Relaxed structures from a DFT study of Zn at the coincidence interface of Ru(0001) with Al-terminated α-Al2O3(0001)

They can include metastable forms and reference structures, such as a clean host or a free molecule. Learned potentials proposed many of the starting structures, and made any amorphous part.

A slab (Al32O48Ru84Zn), relaxed in r2SCAN with the first 28 atoms held:
165
Lattice="8.113 4.684 0 -8.113 4.684 0 0 0 35.43" pbc="T T F"
O 1.324 0.843 13.208
O 0.068 3.117 13.208
O 2.665 3.068 13.208
O -2.732 3.185 13.208
O 5.381 3.185 13.208
O -1.392 5.41 13.208
O 6.721 5.41 13.208
O -3.989 5.459 13.208
O 1.324 5.527 13.208
O 4.124 5.459 13.208
O 0.068 7.801 13.208
O 2.665 7.752 13.208
Al -1.352 2.343 13.822
Al -5.409 4.685 13.822
Al 2.704 4.685 13.822
Al -1.352 7.027 13.822
Ru 0.008 1.559 16.278
Ru 2.703 1.57 16.278
Ru -4.049 3.901 16.278
Ru -1.353 3.912 16.278
Ru 1.346 3.899 16.278
Ru 4.064 3.901 16.278
Ru 6.76 3.912 16.278
Ru -2.711 6.241 16.278
Ru 0.008 6.243 16.278
Ru 5.402 6.241 16.278
Ru 2.703 6.254 16.278
Ru 1.346 8.583 16.278
Al 0 0.001 6.501
Al -4.056 2.343 6.501
Al 4.057 2.343 6.501
Al 0 4.685 6.501
O 2.595 1.543 6.691
O 0.039 1.666 6.692
O 1.423 3.818 6.692
O -1.462 3.885 6.691
O 6.651 3.885 6.692
O -4.017 4.008 6.691
O 4.095 4.008 6.691
O -2.633 6.16 6.691
O 2.595 6.227 6.692
O 5.48 6.16 6.691
O 0.039 6.351 6.692
O 1.423 8.502 6.692
Al -1.352 2.343 7.595
Al -5.409 4.685 7.595
Al 2.705 4.685 7.595
Al -1.352 7.027 7.595
Al 1.352 2.343 7.853
Al -2.704 4.685 7.853
Al 5.409 4.685 7.853
Al 1.352 7.027 7.853
O -1.35 0.883 8.86
O -2.617 3.071 8.86
O -0.089 3.074 8.86
O -5.407 3.225 8.86
O 2.706 3.225 8.86
O -6.673 5.413 8.86
O -4.145 5.416 8.86
O 1.44 5.413 8.86
O 3.968 5.416 8.86
O -1.35 5.567 8.859
O -2.617 7.755 8.86
O -0.089 7.758 8.86
Al 0 0.001 9.742
Al -4.056 2.343 9.742
Al 4.057 2.343 9.742
Al 0 4.685 9.742
Al -1.352 2.343 10.195
Al -5.409 4.685 10.195
Al 2.704 4.685 10.195
Al -1.352 7.027 10.195
O 0.01 1.455 11.059
O 2.792 1.625 11.059
O -4.046 3.797 11.059
O 4.067 3.797 11.059
O 1.254 3.949 11.059
O -1.264 3.967 11.059
O 6.849 3.967 11.059
O 0.01 6.139 11.059
O -2.802 6.291 11.059
O 2.792 6.309 11.059
O 5.311 6.291 11.059
O 1.254 8.633 11.059
Al 1.352 2.343 12.045
Al -2.704 4.685 12.045
Al 5.409 4.685 12.045
Al 1.352 7.027 12.045
Al 0 0.001 12.316
Al -4.056 2.343 12.316
Al 4.057 2.343 12.316
Al 0 4.685 12.316
Ru 0.001 0.001 18.33
Ru -4.056 2.343 18.33
Ru -1.352 2.343 18.306
Ru 1.353 2.343 18.333
Ru 4.057 2.343 18.331
Ru -5.409 4.685 18.305
Ru -2.704 4.685 18.334
Ru 0 4.684 18.33
Ru 2.704 4.684 18.306
Ru 5.409 4.685 18.334
Ru -1.352 7.027 18.305
Ru 1.353 7.027 18.335
Ru -0.001 1.561 20.46
Ru 2.703 1.562 20.46
Ru -6.762 3.903 20.46
Ru -4.057 3.903 20.462
Ru -1.354 3.904 20.46
Ru 1.35 3.903 20.461
Ru 4.055 3.903 20.46
Ru 6.759 3.904 20.461
Ru -2.706 6.245 20.46
Ru -0.001 6.245 20.461
Ru 2.703 6.246 20.461
Ru 5.407 6.245 20.461
Ru 0 0.001 22.603
Ru -4.058 2.342 22.599
Ru -1.352 2.341 22.595
Ru 1.351 2.341 22.604
Ru 4.054 2.342 22.599
Ru -5.411 4.685 22.6
Ru -2.706 4.684 22.6
Ru -0.001 4.684 22.599
Ru 2.703 4.684 22.596
Ru 5.408 4.685 22.6
Ru -1.353 7.026 22.596
Ru 1.351 7.027 22.599
Ru -0.001 1.561 24.745
Ru 2.702 1.561 24.744
Ru -6.762 3.905 24.745
Ru -4.058 3.904 24.742
Ru -1.353 3.904 24.737
Ru 1.351 3.903 24.743
Ru 4.055 3.905 24.737
Ru 6.76 3.904 24.741
Ru -2.705 6.245 24.737
Ru -0.003 6.246 24.737
Ru 2.704 6.245 24.737
Ru 5.407 6.245 24.737
Ru -4.054 2.341 26.878
Ru -1.357 2.345 26.869
Ru 1.352 2.345 26.873
Ru 4.062 2.346 26.87
Ru -5.407 4.684 26.87
Ru -2.702 4.684 26.878
Ru 0 4.688 26.878
Ru 2.705 4.687 26.876
Ru 5.406 4.684 26.878
Ru 8.111 4.684 26.873
Ru -1.354 7.025 26.876
Ru 1.352 7.022 26.871
Ru -2.705 1.565 28.92
Ru -0.046 1.588 28.931
Ru 2.75 1.588 28.931
Ru -4.061 3.907 28.925
Ru -1.355 3.903 28.92
Ru 1.353 3.899 28.925
Ru 4.059 3.903 28.92
Ru 6.765 3.907 28.925
Ru -2.704 6.25 28.919
Ru 0.003 6.245 28.92
Ru 2.701 6.245 28.92
Ru 1.352 8.537 28.931
Zn 1.353 0.787 30.92

A slab (Al32O48Ru84Zn), relaxed in r2SCAN with the first 28 atoms held:
165
Lattice="8.113 4.684 0 -8.113 4.684 0 0 0 35.43" pbc="T T F"
O 1.324 0.843 13.208
O 0.068 3.117 13.208
O 2.665 3.068 13.208
O -2.732 3.185 13.208
O 5.381 3.185 13.208
O -1.392 5.41 13.208
O 6.721 5.41 13.208
O -3.989 5.459 13.208
O 1.324 5.527 13.208
O 4.124 5.459 13.208
O 0.068 7.801 13.208
O 2.665 7.752 13.208
Al -1.352 2.343 13.822
Al -5.409 4.685 13.822
Al 2.704 4.685 13.822
Al -1.352 7.027 13.822
Ru 0.008 1.559 16.278
Ru 2.703 1.57 16.278
Ru -4.049 3.901 16.278
Ru -1.353 3.912 16.278
Ru 1.346 3.899 16.278
Ru 4.064 3.901 16.278
Ru 6.76 3.912 16.278
Ru -2.711 6.241 16.278
Ru 0.008 6.243 16.278
Ru 5.402 6.241 16.278
Ru 2.703 6.254 16.278
Ru 1.346 8.583 16.278
Al 0 0.001 6.501
Al -4.056 2.343 6.501
Al 4.057 2.343 6.501
Al 0 4.685 6.501
O 2.595 1.543 6.691
O 0.039 1.666 6.691
O 1.423 3.818 6.691
O -1.462 3.885 6.691
O 6.651 3.885 6.691
O -4.018 4.008 6.691
O 4.096 4.008 6.691
O -2.633 6.16 6.691
O 2.595 6.228 6.692
O 5.48 6.16 6.691
O 0.039 6.351 6.691
O 1.423 8.502 6.691
Al -1.352 2.343 7.595
Al -5.409 4.685 7.595
Al 2.705 4.685 7.595
Al -1.352 7.027 7.595
Al 1.352 2.343 7.853
Al -2.704 4.685 7.853
Al 5.409 4.685 7.853
Al 1.352 7.027 7.853
O -1.35 0.883 8.859
O -2.617 3.071 8.859
O -0.089 3.074 8.859
O -5.407 3.225 8.859
O 2.707 3.225 8.86
O -6.673 5.413 8.859
O -4.145 5.416 8.859
O 1.44 5.413 8.86
O 3.968 5.416 8.859
O -1.35 5.567 8.859
O -2.617 7.755 8.859
O -0.089 7.758 8.86
Al 0 0.001 9.742
Al -4.056 2.343 9.742
Al 4.057 2.343 9.742
Al 0 4.685 9.742
Al -1.352 2.343 10.195
Al -5.409 4.685 10.195
Al 2.704 4.685 10.195
Al -1.352 7.027 10.195
O 0.01 1.455 11.059
O 2.792 1.625 11.059
O -4.046 3.797 11.059
O 4.067 3.797 11.059
O 1.254 3.949 11.059
O -1.264 3.967 11.059
O 6.849 3.967 11.059
O 0.01 6.139 11.059
O -2.802 6.291 11.059
O 2.792 6.309 11.059
O 5.311 6.291 11.059
O 1.254 8.633 11.059
Al 1.352 2.343 12.045
Al -2.704 4.685 12.045
Al 5.409 4.685 12.045
Al 1.352 7.027 12.045
Al 0 0.001 12.316
Al -4.056 2.343 12.316
Al 4.057 2.343 12.316
Al 0 4.685 12.316
Ru 0.001 0.001 18.33
Ru -4.056 2.343 18.331
Ru -1.352 2.342 18.305
Ru 1.353 2.343 18.334
Ru 4.057 2.343 18.331
Ru -5.409 4.685 18.305
Ru -2.704 4.685 18.334
Ru 0 4.685 18.331
Ru 2.704 4.685 18.306
Ru 5.409 4.685 18.334
Ru -1.352 7.027 18.305
Ru 1.352 7.027 18.334
Ru -0.001 1.561 20.462
Ru 2.702 1.562 20.46
Ru -4.058 3.903 20.461
Ru -1.353 3.904 20.461
Ru 1.35 3.903 20.461
Ru 4.055 3.902 20.461
Ru 6.759 3.904 20.462
Ru -2.707 6.245 20.461
Ru -0.001 6.246 20.46
Ru 2.703 6.246 20.461
Ru 5.407 6.245 20.46
Ru 1.351 8.587 20.462
Ru -0.001 0 22.607
Ru -4.058 2.342 22.599
Ru -1.353 2.34 22.597
Ru 1.351 2.341 22.601
Ru 4.055 2.342 22.599
Ru -5.412 4.685 22.597
Ru -2.705 4.684 22.599
Ru -0.002 4.684 22.599
Ru 2.703 4.684 22.595
Ru 5.409 4.685 22.601
Ru -1.352 7.027 22.597
Ru 1.349 7.028 22.601
Ru -2.705 1.561 24.739
Ru -0.002 1.56 24.749
Ru 2.702 1.561 24.738
Ru -6.764 3.905 24.75
Ru -4.057 3.902 24.736
Ru -1.353 3.905 24.736
Ru 1.35 3.905 24.736
Ru 4.054 3.902 24.736
Ru 6.761 3.904 24.749
Ru -2.707 6.245 24.736
Ru -0.002 6.247 24.739
Ru 2.704 6.245 24.736
Ru 0 0.001 26.891
Ru -4.054 2.342 26.882
Ru -1.357 2.349 26.867
Ru 1.357 2.349 26.869
Ru 4.055 2.342 26.881
Ru -5.401 4.687 26.868
Ru -2.704 4.685 26.877
Ru 0 4.687 26.882
Ru 2.704 4.685 26.874
Ru 5.401 4.686 26.869
Ru -1.355 7.02 26.867
Ru 1.355 7.02 26.869
Ru -2.707 1.564 28.922
Ru 0.001 1.613 28.933
Ru 2.707 1.564 28.921
Ru -6.716 3.88 28.933
Ru -4.06 3.903 28.921
Ru -1.349 3.902 28.921
Ru 1.349 3.901 28.921
Ru 4.06 3.904 28.921
Ru 6.716 3.879 28.933
Ru -2.704 6.25 28.921
Ru 0 6.244 28.922
Ru 2.703 6.25 28.921
Zn 8.109 4.683 30.908
